Relaxed surfaces of PdNiF8 (C2)

Miller indices refer to the conventional cell with roughly a = 8.8 Å, b = 5.5 Å, c = 6.3 Å, beta = 133.9°. A slab's termination, or an adsorbate's site, needn't be the most stable one. Unless it was free, the lattice is the bulk crystal's, which may come from another functional.

A (110) slab (24 F, 3 Ni and 3 Pd atoms), relaxed in r2SCAN+rVV10 with the first 10 atoms held:
30
Lattice="5.2211 0 0 -1.5746 5.098 0 0 0 25.2743" pbc="T T F"
F -1.214 4.859 11.357
F -0.649 2.34 11.461
F 2.872 0.279 11.624
F 1.794 2.925 11.637
Ni 0.354 3.837 11.584
Pd 4.538 0.726 12.672
F 0.177 3.845 13.28
F 0.851 1.249 13.537
F 2.804 4.318 13.712
F 3.443 1.727 13.918
F 2.571 1.937 7.142
F 0.306 0.024 7.159
F 1.55 4.529 7.217
F -0.169 2.451 7.383
Ni 4.111 0.919 7.457
Pd 1.486 2.918 8.441
F 3.896 0.918 9.184
F 3.034 3.446 9.281
F 1.302 1.391 9.448
F 0.392 3.907 9.681
F 1.871 2.695 15.606
F 2.402 0.176 15.694
Ni 3.404 1.675 15.815
F -0.85 3.199 15.82
F 4.838 0.746 15.878
Pd 0.762 3.683 16.93
F 3.232 1.716 17.507
F 2.256 4.22 17.843
F 0.616 2.188 17.977
F -0.339 4.634 18.047

A (111) slab (40 F, 5 Ni and 5 Pd atoms), relaxed in r2SCAN+rVV10 with the first 20 atoms held:
50
Lattice="5.3356 0 0 -0.8149 8.3917 0 0 0 27.9587" pbc="T T F"
Ni 2.747 3.414 11.749
F 4.185 4.563 12.153
F 2.483 0.198 12.341
F 1.612 4.686 12.346
F 5.155 0.228 12.596
F 2.807 2.706 13.299
F 0.127 2.683 13.583
Pd 0.08 4.518 13.649
F 0.145 6.534 13.609
F 2.991 6.744 13.745
Ni 4.288 7.727 14.255
F 1.206 0.484 14.66
F 4.024 4.511 14.847
F 3.968 0.608 14.853
F 1.36 4.541 15.103
F 4.348 7.019 15.805
F 2.501 2.456 16.116
F 1.668 6.996 16.089
Pd 2.436 0.439 16.156
F 0.012 2.665 16.252
F 0.628 4.372 6.982
F 3.211 4.497 7.531
F 1.784 2.471 8.379
Pd 1.639 4.304 8.513
F 1.589 6.332 8.572
F 4.46 6.609 8.58
Ni 0.4 7.438 9.316
F 0.107 4.156 9.564
F 2.627 0.212 9.659
F 0.083 0.348 9.84
F 2.792 4.312 10.134
F 0.45 6.687 10.845
Pd 3.879 0.214 11.148
F 3.941 2.221 11.099
F 3.12 6.768 11.055
F 1.447 2.44 11.216
Ni 1.316 3.643 16.772
F 2.732 4.754 17.21
F 1.067 0.417 17.383
F 0.169 4.882 17.364
F 3.72 0.553 17.598
F 1.386 2.923 18.315
F 4.188 6.687 18.616
Pd 4.032 4.714 18.728
F 4.056 2.877 18.763
F 1.621 7.069 18.943
Ni 3.053 7.976 19.142
F 5.088 0.53 19.866
F 2.679 4.803 19.965
F -0.063 4.793 20.09
